Relaxed structures from a DFT study of one NO molecule on free-standing monolayer h-BN with a six-atom hole (one ring) whose 6 rim atoms each carry one H

They can include metastable forms, forms that only their symmetry keeps from distorting, and reference structures, such as a clean host or a free molecule. Many lattices were held, and may come from another functional. Learned potentials proposed many of the starting structures, and made any amorphous part.

A sheet (33 B, 6 H, 34 N and 1 O atoms, net moment 1 μB), relaxed in r2SCAN+rVV10:
74
Lattice="14.9898 0 0 -7.4949 12.9816 0 0 0 14" pbc="T T F"
H 7.514 11.294 5.377
B 6.262 7.959 5.533
N 3.761 9.404 5.544
N 6.268 9.404 5.486
N 8.758 9.406 5.52
B 5.006 10.128 5.516
B 7.515 10.101 5.458
N 4.962 11.544 5.53
H 5.834 12.046 5.526
N 3.768 0.764 5.645
N 6.266 0.758 5.63
N 8.76 0.758 5.623
N 11.258 0.763 5.623
B 5.021 1.482 5.642
B 7.513 1.479 5.632
B 10.005 1.482 5.633
N 5.018 2.923 5.647
N 7.513 2.922 5.638
B 6.266 3.643 5.635
B 8.76 3.643 5.641
N 3.768 5.086 5.633
N 6.264 5.084 5.616
N 8.761 5.084 5.629
B 2.517 5.808 5.632
B 5.015 5.804 5.605
B 7.513 5.802 5.605
B 10.01 5.806 5.631
N -2.481 7.249 5.628
N 0.018 7.25 5.628
N 2.516 7.248 5.6
N 5.014 7.245 5.565
N 7.512 7.245 5.565
N 10.011 7.246 5.604
B -3.728 7.967 5.606
B -1.231 7.97 5.622
B 1.266 7.97 5.606
B 3.763 7.967 5.567
B 8.763 7.962 5.564
N -3.725 9.405 5.588
N -1.23 9.411 5.609
N 1.266 9.411 5.592
B -4.972 10.129 5.559
B -2.478 10.132 5.603
B 0.018 10.132 5.603
B 2.514 10.131 5.572
N -4.927 11.545 5.579
N -2.473 11.575 5.612
N 0.018 11.575 5.608
N 2.509 11.575 5.584
H -5.798 12.048 5.573
B -3.723 12.293 5.614
B -1.228 12.296 5.618
B 1.265 12.296 5.606
B 3.759 12.293 5.58
H 1.508 0.896 5.694
H 13.518 0.896 5.666
B 2.544 1.495 5.676
B 12.481 1.494 5.658
H 0.018 1.977 5.744
N 2.523 2.92 5.683
N 10.008 2.922 5.65
N 12.502 2.92 5.682
N 0.018 2.983 5.726
B 3.771 3.646 5.655
B 11.254 3.647 5.664
B -1.233 3.651 5.697
B 1.268 3.65 5.694
N -1.235 5.092 5.672
N 1.271 5.092 5.664
N 11.257 5.086 5.655
B -2.482 5.809 5.653
B 0.018 5.809 5.656
N 6.72 9.621 8.287
O 7.412 8.751 8.623

A sheet (33 B, 6 H, 34 N and 1 O atoms, net moment 1 μB), relaxed in r2SCAN+rVV10:
74
Lattice="14.9898 0 0 -7.4949 12.9816 0 0 0 14" pbc="T T F"
H 13.278 0.106 5.518
O 13.445 1.005 5.824
H 1.499 0.939 6.555
B 12.435 1.508 6.605
N -4.953 11.529 6.824
H -5.823 12.036 6.79
N 11.235 0.744 6.904
N 3.744 0.751 6.896
B 2.516 1.482 6.859
N -3.751 9.387 6.944
B -4.999 10.112 6.91
B -2.503 10.113 6.942
N -2.498 11.557 6.921
B -3.748 12.278 6.863
N 6.242 0.739 7.03
B 4.996 1.461 7.021
B 9.989 1.459 7.012
N 9.987 2.903 7.025
N 12.489 2.907 6.978
B 11.239 3.623 7.035
B -2.508 5.789 7.037
N -2.504 7.229 7.004
N 9.987 7.226 7.031
B -3.753 7.949 6.992
B 8.738 7.943 7.035
B -1.256 7.95 7.009
N -1.254 9.391 6.979
N 1.242 9.39 7.031
N 8.733 9.387 6.976
B -0.006 10.112 7
B 2.491 10.114 7.04
B 7.489 10.082 7.01
H 7.486 11.277 6.965
N -0.007 11.555 6.999
N 2.486 11.556 7.018
B -1.253 12.277 6.981
B 1.241 12.277 7.022
B 3.732 12.286 7.006
N 8.739 0.738 7.056
B 7.491 1.459 7.065
N 4.989 2.901 7.102
N 7.489 2.901 7.089
B 6.241 3.621 7.113
B 8.74 3.621 7.072
N -1.258 5.069 7.071
N 1.238 5.058 7.134
N 6.239 5.063 7.135
N 8.737 5.064 7.089
N 11.236 5.066 7.07
B -0.01 5.788 7.097
B 2.489 5.782 7.118
B 4.989 5.782 7.141
B 7.489 5.782 7.108
B 9.987 5.785 7.067
N -0.007 7.227 7.053
N 2.49 7.223 7.08
N 4.988 7.223 7.118
N 7.488 7.225 7.09
B 1.242 7.949 7.054
B 3.739 7.946 7.086
B 6.238 7.942 7.101
N 3.739 9.387 7.061
N 6.244 9.387 7.087
B 4.986 10.113 7.089
N 4.944 11.538 7.099
N 2.485 2.89 7.155
B -1.28 3.633 7.164
B 3.742 3.62 7.151
N 3.738 5.06 7.162
H 5.81 12.037 7.242
B 1.243 3.623 7.264
N -0.033 2.965 7.538
N -0.182 1.774 8.18
H 0.757 1.493 8.482

A sheet (33 B, 6 H, 34 N and 1 O atoms, net moment 1 μB), relaxed in r2SCAN+rVV10:
74
Lattice="14.9898 0 0 -7.4949 12.9816 0 0 0 14" pbc="T T F"
H 13.467 0.883 5.559
N 11.22 0.739 5.834
B 12.443 1.472 5.75
N 12.466 2.896 5.849
H 5.799 12.023 5.844
B 9.97 1.456 5.919
H -0.018 1.947 5.887
N 9.973 2.897 5.944
N -0.018 2.953 5.927
B -1.269 3.624 5.905
B 11.22 3.62 5.928
N 2.474 11.55 5.945
N 4.928 11.521 5.891
B 3.723 12.269 5.88
N 6.232 0.733 6.048
N 8.725 0.733 5.972
H 1.475 0.869 6.032
B 2.51 1.468 6.047
B 7.479 1.454 6.015
N 2.488 2.893 6.026
N 7.478 2.896 6.02
B 1.232 3.622 5.988
B 3.737 3.62 6.043
B 6.231 3.618 6.041
B 8.725 3.617 5.998
N -1.27 5.065 5.964
N 1.235 5.064 6.01
N 3.733 5.06 6.041
N 6.23 5.058 6.045
N 8.727 5.058 6.025
N 11.223 5.06 5.984
B -2.516 5.782 5.991
B -0.017 5.782 6
B 2.482 5.782 6.031
B 4.981 5.78 6.043
B 7.478 5.777 6.042
B 9.976 5.779 6.023
N -2.515 7.222 6.03
N -0.017 7.223 6.025
N 2.481 7.222 6.031
N 4.98 7.22 6.036
B -1.265 7.943 6.035
B 1.232 7.944 6.026
B 3.729 7.942 6.023
B 6.229 7.937 6.033
N 1.232 9.385 6.018
N 3.727 9.381 5.993
N 6.234 9.381 6.004
B -0.016 10.106 6.03
B 2.48 10.107 5.985
B 4.975 10.104 5.962
B 7.479 10.075 6.026
H 7.48 11.27 5.999
N -0.016 11.549 6.022
B -1.263 12.27 6.05
B 1.23 12.271 5.977
N 3.734 0.738 6.082
B 4.987 1.456 6.062
N 4.983 2.897 6.052
N 7.478 7.219 6.05
N 9.977 7.219 6.054
B -3.762 7.941 6.055
B 8.728 7.936 6.062
N -3.759 9.379 6.081
N -1.264 9.385 6.051
N 8.723 9.38 6.075
B -5.007 10.102 6.104
B -2.512 10.105 6.073
N -4.96 11.519 6.149
N -2.507 11.549 6.079
B -3.757 12.267 6.106
H -5.832 12.022 6.172
O 14.641 0.114 8.256
N 13.655 0.691 8.441

A sheet (33 B, 6 H, 34 N and 1 O atoms, net moment 1 μB), relaxed in r2SCAN+rVV10:
74
Lattice="14.9898 0 0 -7.4949 12.9816 0 0 0 14" pbc="T T F"
H 13.479 0.876 5.557
B 12.453 1.467 5.737
N 11.23 0.734 5.812
N 12.476 2.891 5.832
H 5.809 12.019 5.816
N 8.735 0.728 5.947
B 9.979 1.451 5.895
H -0.008 1.942 5.887
N -0.008 2.948 5.917
N 9.983 2.892 5.918
B -1.259 3.618 5.888
B 11.229 3.615 5.904
N -1.26 5.06 5.939
B 4.985 10.099 5.93
N 2.484 11.544 5.917
N 4.938 11.516 5.864
B 3.732 12.264 5.855
N 6.242 0.728 6.029
H 1.485 0.864 6.033
B 7.488 1.449 5.991
B 2.52 1.463 6.042
B 4.997 1.451 6.048
N 2.498 2.888 6.016
N 4.993 2.892 6.035
N 7.488 2.891 5.995
B 1.242 3.617 5.974
B 3.746 3.615 6.025
B 6.241 3.613 6.017
B 8.735 3.612 5.97
N 1.245 5.059 5.986
N 3.743 5.055 6.016
N 6.24 5.053 6.016
N 8.736 5.053 5.994
N 11.233 5.055 5.957
B -2.506 5.777 5.963
B -0.007 5.777 5.973
B 2.492 5.777 6.002
B 4.99 5.774 6.014
B 7.488 5.772 6.011
B 9.986 5.774 5.993
N -2.505 7.217 6
N -0.007 7.218 5.992
N 2.491 7.217 5.996
N 4.99 7.215 6.001
N 7.488 7.214 6.017
N 9.987 7.214 6.025
B -3.752 7.936 6.027
B -1.255 7.938 6.005
B 1.242 7.939 5.992
B 3.739 7.937 5.987
B 6.238 7.931 5.999
B 8.738 7.931 6.032
N -1.254 9.38 6.023
N 1.241 9.38 5.983
N 3.737 9.375 5.958
N 6.244 9.376 5.971
N 8.733 9.375 6.05
B -0.007 10.101 6
B 2.489 10.101 5.952
B 7.489 10.07 5.998
H 7.49 11.266 5.972
N -0.007 11.544 5.995
B -1.253 12.265 6.029
B 1.239 12.266 5.95
N 3.744 0.733 6.074
N -3.75 9.374 6.058
B -4.997 10.097 6.085
B -2.502 10.1 6.05
N -4.95 11.514 6.139
N -2.497 11.544 6.062
B -3.747 12.262 6.096
H -5.821 12.017 6.165
O 14.638 0.11 8.222
N 13.622 0.621 8.443

A sheet (33 B, 6 H, 34 N and 1 O atoms, net moment 1 μB), relaxed in r2SCAN+rVV10:
74
Lattice="14.9898 0 0 -7.4949 12.9816 0 0 0 14" pbc="T T F"
O -6.994 12.772 5.193
N -7.112 12.802 6.345
N 11.237 0.728 8.316
H 13.495 0.863 8.262
B 9.984 1.446 8.341
B 12.46 1.46 8.299
N 9.988 2.887 8.347
N 12.482 2.885 8.323
B 11.234 3.611 8.346
B 3.74 12.257 8.342
N 6.245 0.723 8.438
N 8.739 0.723 8.365
B 7.492 1.444 8.396
H 0.004 1.936 8.376
N 0 2.943 8.383
N 7.492 2.886 8.393
B -1.25 3.612 8.356
B 1.249 3.614 8.445
B 6.245 3.608 8.419
B 8.739 3.608 8.376
N 6.244 5.048 8.414
N 8.741 5.049 8.395
N -1.255 5.055 8.375
N 1.25 5.056 8.421
N 3.747 5.05 8.424
N 11.238 5.051 8.374
B -2.502 5.773 8.384
B -0.002 5.772 8.396
B 2.497 5.773 8.419
B 4.995 5.77 8.417
B 7.493 5.768 8.419
B 9.99 5.77 8.401
N -2.501 7.213 8.411
N -0.003 7.214 8.396
N 2.495 7.213 8.406
N 4.994 7.21 8.419
N 9.99 7.21 8.442
B -3.749 7.932 8.448
B -1.252 7.934 8.409
B 1.246 7.934 8.398
B 3.743 7.931 8.413
N -1.252 9.376 8.424
N 1.245 9.376 8.391
N 3.741 9.37 8.408
B -0.003 10.097 8.405
B 2.494 10.096 8.385
B 4.989 10.092 8.429
N -0.003 11.54 8.403
N 2.489 11.539 8.362
N 4.946 11.508 8.363
H 5.82 12.008 8.358
B -1.25 12.261 8.444
B 1.244 12.26 8.374
B 5.001 1.447 8.483
N 2.504 2.886 8.515
N 4.997 2.887 8.457
B 3.751 3.611 8.462
N 7.492 7.209 8.455
B 6.242 7.926 8.455
B 8.742 7.926 8.483
N -3.747 9.37 8.492
N 6.246 9.369 8.5
B -2.5 10.097 8.469
N -2.494 11.54 8.491
N 3.749 0.73 8.567
B 2.527 1.465 8.633
N 8.736 9.368 8.562
B -4.995 10.092 8.555
B 7.489 10.06 8.617
N -4.949 11.511 8.587
H -5.82 12.013 8.64
B -3.743 12.26 8.556
H 1.501 0.88 8.807
H 7.482 11.243 8.78
